Relaxed crystal structures

Fe2HfGe (Fm-3m), relaxed in r2SCAN+rVV10:
{"group": "Fm-3m", "cell": {"a": 5.915}, "sites": [["Hf", "4a", 0, 0, 0], ["Ge", "4b", 0.5, 0.5, 0.5], ["Fe", "8c", 0.25, 0.25, 0.25]]}

HfNiGe (F-43m), relaxed in r2SCAN+rVV10:
{"group": "F-43m", "cell": {"a": 5.801}, "sites": [["Hf", "4a", 0, 0, 0], ["Ge", "4b", 0.5, 0.5, 0.5], ["Ni", "4c", 0.25, 0.25, 0.25]]}

Hf4GeSe9 (R-3m), relaxed in r2SCAN+rVV10:
{"group": "R-3m", "cell": {"a": 11.36, "c": 19.331}, "sites": [["Hf", "18f", 0.3305, 0, 0], ["Hf", "6c", 0, 0, 0.3386], ["Ge", "6c", 0, 0, 0.1353], ["Se", "18h", 0.881, 0.119, 0.0824], ["Se", "18h", 0.5564, 0.4436, 0.0777], ["Se", "18h", 0.2208, 0.7792, 0.0817]]}

ThHf8Se18 (R-3m), relaxed in r2SCAN+rVV10:
{"group": "R-3m", "cell": {"a": 11.456, "c": 18.648}, "sites": [["Hf", "18f", 0.3388, 0, 0], ["Hf", "6c", 0, 0, 0.3358], ["Th", "3a", 0, 0, 0], ["Se", "18h", 0.8794, 0.1206, 0.0842], ["Se", "18h", 0.5568, 0.4432, 0.0827], ["Se", "18h", 0.2225, 0.7775, 0.0831]]}

HfTeSe (P63mc), relaxed in r2SCAN+rVV10:
{"group": "P6_3mc", "cell": {"a": 3.868, "c": 13.238}, "sites": [["Hf", "2b", "1/3", "2/3", 0], ["Se", "2a", 0, 0, 0.3894], ["Te", "2b", "1/3", "2/3", 0.6378]]}

NiHf3Se6 (P63cm), relaxed in r2SCAN+rVV10:
{"group": "P6_3cm", "cell": {"a": 6.495, "c": 12.231}, "sites": [["Hf", "6c", 0.3303, 0, 0], ["Se", "6c", 0.6522, 0, 0.1288], ["Se", "2a", 0, 0, 0.3661], ["Se", "4b", "1/3", "2/3", 0.3729], ["Ni", "2a", 0, 0, 0.1607]]}

HfGeSe3 (R3m), relaxed in r2SCAN+rVV10:
{"group": "R3m", "cell": {"a": 3.724, "c": 31.236}, "sites": [["Hf", "3a", 0, 0, 0], ["Ge", "3a", 0, 0, 0.8071], ["Se", "3a", 0, 0, 0.3842], ["Se", "3a", 0, 0, 0.1847], ["Se", "3a", 0, 0, 0.6166]]}

Hf3TeSe5 (P31m), relaxed in r2SCAN+rVV10:
{"group": "P31m", "cell": {"a": 6.564, "c": 6.378}, "sites": [["Hf", "3c", 0.3383, 0, 0], ["Te", "1a", 0, 0, 0.2866], ["Se", "2b", "1/3", "2/3", 0.2441], ["Se", "3c", 0.6696, 0, 0.7603]]}

Hf3Te2Se4 (P31m), relaxed in r2SCAN+rVV10:
{"group": "P31m", "cell": {"a": 6.628, "c": 6.469}, "sites": [["Hf", "3c", 0.3283, 0, 0], ["Se", "1a", 0, 0, 0.2394], ["Te", "2b", "1/3", "2/3", 0.2831], ["Se", "3c", 0.6632, 0, 0.7686]]}
